Relaxed structures: Fm-3m HfN(100) on R32 Ni3S2(10-11)

8 cells of HfN(100) on 5 of Ni3S2(10-11), with [010] along [2-31-1]; the film is strained by +0.1% and −0.9% in the plane and +0.4% along its normal. The learned potential PET-MAD placed the film on the substrate, for up to three pairs of terminations. DFT then relaxed up to 6 Å on each side of the interface, with the rest of the substrate held and the rest of the film rigid, and the same atoms of each slab alone.

The interface (48 Hf, 48 N, 45 Ni and 30 S atoms), relaxed in r2SCAN+rVV10:
171
Lattice="-8.0037 4.0212 0 -4.0993 -8.0423 0 0 0 38.4" pbc="T T F"
S -11.088 -2.97 7.235
S -7.066 -2.97 7.235
S -3.045 -2.97 7.235
S -7.028 1.051 7.235
S -3.006 1.051 7.235
Ni -9.087 -3.802 7.368
Ni -5.066 -3.802 7.368
Ni -9.048 0.219 7.368
Ni -5.027 0.219 7.368
Ni -1.005 0.219 7.368
Ni -7.023 -4.97 8.227
Ni -3.001 -4.97 8.227
Ni -6.984 -0.949 8.227
Ni -2.962 -0.949 8.227
Ni -6.945 3.072 8.227
Ni -3.978 -6.933 9.325
S -9.02 -4.945 9.258
S -4.999 -4.945 9.258
Ni -7.96 -2.912 9.325
Ni -3.939 -2.912 9.325
S -8.981 -0.923 9.258
S -4.96 -0.923 9.258
S -0.939 -0.924 9.258
Ni -7.921 1.109 9.325
Ni -3.9 1.109 9.325
Ni -9.048 -3.977 11.257
Ni -5.027 -3.977 11.257
S -11.036 -2.979 11.302
S -7.015 -2.98 11.302
S -2.994 -2.979 11.302
Ni -9.009 0.044 11.257
Ni -4.988 0.044 11.257
Ni -0.967 0.044 11.257
S -6.976 1.042 11.302
S -2.955 1.042 11.302
Ni -7.027 -5.009 12.281
Ni -3.005 -5.009 12.281
Ni -6.987 -0.988 12.281
Ni -2.966 -0.988 12.281
Ni -6.949 3.034 12.281
S -5.028 -5.008 13.243
Ni -4.063 -7.009 13.296
S -9.069 -5.002 13.25
Ni -8.051 -2.988 13.301
Ni -4.019 -2.966 13.294
S -8.999 -0.962 13.275
S -0.966 -0.988 13.251
S -4.991 -0.935 13.289
Ni -7.991 1.052 13.338
Ni -3.988 1.063 13.305
Ni -9.173 -4.055 15.233
Ni -5.078 -4.043 15.22
S -7.057 -3.091 15.247
S -2.99 -2.998 15.226
Ni -1.078 0.009 15.225
S -11.168 -3.063 15.326
Ni -9.033 0.044 15.315
Ni -5.069 0.148 15.339
S -3.039 1.069 15.303
S -7.086 1.068 15.463
Ni -3.051 -5.064 16.273
Ni -7.008 -1.072 16.251
Ni -3.075 -0.9 16.292
Ni -7.054 -5.107 16.534
Ni -7.174 2.982 16.713
Ni -4.006 -2.933 17.147
Ni -8.093 -3.009 17.206
S -9.06 -1.107 17.201
S -5.069 -1.056 17.226
Ni -4.356 -6.896 17.311
S -9.157 -4.9 17.311
S -5.025 -4.823 17.335
S -1.261 -0.816 17.402
Ni -4.268 1.066 17.775
Ni -7.726 0.697 17.858
Hf -7.541 -4.526 19.444
Hf -2.334 0.485 19.518
Hf -6.434 2.546 19.505
Hf -1.51 -2.48 19.634
Hf -8.499 -1.536 19.612
Hf -3.514 -6.534 19.695
Hf -4.519 -3.56 19.674
Hf -5.434 -0.524 19.663
N -6.485 -2.537 19.847
N -7.447 0.505 19.792
N -4.409 1.469 19.786
N -2.514 -4.528 19.873
N -9.556 -3.498 19.905
N -3.442 -1.5 19.901
N -5.568 -5.565 19.956
N -0.378 -0.529 19.986
N -7.53 -4.535 21.923
N -1.463 -2.535 21.917
N -8.496 -1.516 21.938
N -5.464 -0.519 21.94
N -2.435 0.484 21.944
N -6.423 2.492 21.924
N -3.516 -6.539 21.964
N -4.492 -3.529 21.95
Hf -6.507 -2.541 22.049
Hf -7.457 0.506 22.014
Hf -4.423 1.498 22.02
Hf -5.544 -5.548 22.067
Hf -2.492 -4.53 22.063
Hf -9.514 -3.547 22.056
Hf -3.456 -1.515 22.061
Hf -0.426 -0.518 22.082
Hf -3.513 -6.544 24.289
Hf -7.514 -4.532 24.283
Hf -4.493 -3.531 24.276
Hf -1.459 -2.532 24.277
Hf -8.49 -1.522 24.273
Hf -5.47 -0.517 24.267
N -7.461 0.489 24.322
Hf -2.438 0.492 24.295
N -4.442 1.494 24.324
Hf -6.439 2.502 24.281
N -5.517 -5.545 24.365
N -2.485 -4.537 24.357
N -9.515 -3.533 24.358
N -6.489 -2.521 24.352
N -3.465 -1.514 24.361
N -0.44 -0.516 24.376
N -3.512 -6.546 26.561
Hf -5.513 -5.541 26.561
N -7.514 -4.535 26.561
Hf -2.487 -4.535 26.561
Hf -9.515 -3.53 26.561
N -4.488 -3.53 26.561
Hf -6.489 -2.525 26.561
N -1.463 -2.525 26.561
N -8.49 -1.52 26.561
Hf -3.464 -1.52 26.561
N -5.465 -0.514 26.561
Hf -0.438 -0.514 26.561
Hf -7.465 0.491 26.561
N -2.439 0.491 26.561
Hf -4.44 1.496 26.561
N -6.441 2.502 26.561
Hf -3.51 -6.547 28.815
N -5.51 -5.541 28.834
Hf -7.512 -4.536 28.815
N -2.484 -4.535 28.834
N -9.512 -3.53 28.834
Hf -4.487 -3.531 28.815
N -6.486 -2.525 28.834
Hf -1.461 -2.526 28.815
Hf -8.488 -1.52 28.815
N -3.46 -1.52 28.834
Hf -5.463 -0.515 28.815
N -0.435 -0.514 28.834
N -7.462 0.491 28.834
Hf -2.437 0.49 28.815
N -4.436 1.496 28.834
Hf -6.439 2.501 28.815
Hf -5.508 -5.54 30.977
Hf -2.482 -4.535 30.977
Hf -9.51 -3.53 30.977
Hf -6.484 -2.525 30.977
Hf -3.458 -1.519 30.977
Hf -0.433 -0.514 30.977
Hf -7.46 0.491 30.977
Hf -4.434 1.497 30.977
N -3.506 -6.545 31.183
N -7.508 -4.534 31.183
N -4.482 -3.529 31.183
N -1.456 -2.524 31.183
N -8.484 -1.518 31.183
N -5.458 -0.513 31.183
N -2.432 0.492 31.183
N -6.434 2.503 31.183

The strained slab of Fm-3m HfN(100) alone (48 Hf and 48 N atoms), relaxed in r2SCAN+rVV10:
96
Lattice="-8.0037 4.0212 0 -4.0993 -8.0423 0 0 0 25.6" pbc="T T F"
N -5.531 -5.548 7.114
N -2.505 -4.543 7.114
N -9.533 -3.538 7.114
N -6.507 -2.532 7.114
N -3.482 -1.527 7.114
N -0.456 -0.522 7.114
N -7.483 0.484 7.114
N -4.458 1.489 7.114
Hf -3.53 -6.554 7.288
Hf -7.532 -4.543 7.288
Hf -4.506 -3.538 7.288
Hf -1.481 -2.532 7.288
Hf -8.508 -1.527 7.288
Hf -5.483 -0.522 7.288
Hf -2.457 0.484 7.288
Hf -6.459 2.494 7.288
N -3.53 -6.553 9.378
N -7.532 -4.542 9.378
N -4.506 -3.537 9.378
N -1.48 -2.532 9.378
N -8.508 -1.527 9.378
N -5.482 -0.521 9.378
N -2.457 0.484 9.378
N -6.458 2.495 9.378
Hf -5.531 -5.548 9.488
Hf -2.505 -4.542 9.488
Hf -9.533 -3.537 9.488
Hf -6.507 -2.532 9.488
Hf -3.482 -1.526 9.488
Hf -0.456 -0.521 9.488
Hf -7.483 0.484 9.488
Hf -4.458 1.489 9.488
Hf -3.53 -6.552 11.625
Hf -7.532 -4.542 11.625
Hf -4.506 -3.537 11.625
Hf -1.48 -2.531 11.625
Hf -8.508 -1.526 11.625
Hf -5.482 -0.52 11.625
Hf -2.456 0.485 11.625
Hf -6.458 2.495 11.625
N -5.531 -5.547 11.744
N -2.505 -4.542 11.744
N -9.533 -3.536 11.744
N -6.507 -2.531 11.744
N -3.481 -1.526 11.744
N -0.455 -0.52 11.744
N -7.483 0.485 11.744
N -4.457 1.49 11.744
N -3.529 -6.552 13.925
Hf -5.53 -5.547 13.925
N -7.531 -4.541 13.925
Hf -2.504 -4.541 13.925
Hf -9.532 -3.536 13.925
N -4.505 -3.536 13.925
Hf -6.506 -2.531 13.925
N -1.48 -2.531 13.925
N -8.507 -1.525 13.925
Hf -3.481 -1.525 13.925
N -5.481 -0.52 13.925
Hf -0.455 -0.52 13.925
Hf -7.482 0.485 13.925
N -2.456 0.485 13.925
Hf -4.457 1.49 13.925
N -6.458 2.496 13.925
Hf -3.527 -6.553 16.179
N -5.527 -5.546 16.198
Hf -7.529 -4.542 16.179
N -2.501 -4.541 16.198
N -9.529 -3.536 16.198
Hf -4.503 -3.537 16.179
N -6.503 -2.531 16.198
Hf -1.478 -2.531 16.179
Hf -8.505 -1.526 16.179
N -3.477 -1.525 16.198
Hf -5.48 -0.521 16.179
N -0.452 -0.52 16.198
N -7.479 0.485 16.198
Hf -2.454 0.485 16.179
N -4.454 1.491 16.198
Hf -6.456 2.495 16.179
Hf -5.525 -5.546 18.34
Hf -2.499 -4.541 18.34
Hf -9.527 -3.536 18.34
Hf -6.501 -2.53 18.34
Hf -3.475 -1.525 18.34
Hf -0.45 -0.52 18.34
Hf -7.477 0.486 18.34
Hf -4.451 1.491 18.34
N -3.523 -6.551 18.547
N -7.525 -4.54 18.547
N -4.499 -3.535 18.547
N -1.473 -2.529 18.547
N -8.501 -1.524 18.547
N -5.475 -0.519 18.547
N -2.449 0.486 18.547
N -6.451 2.497 18.547
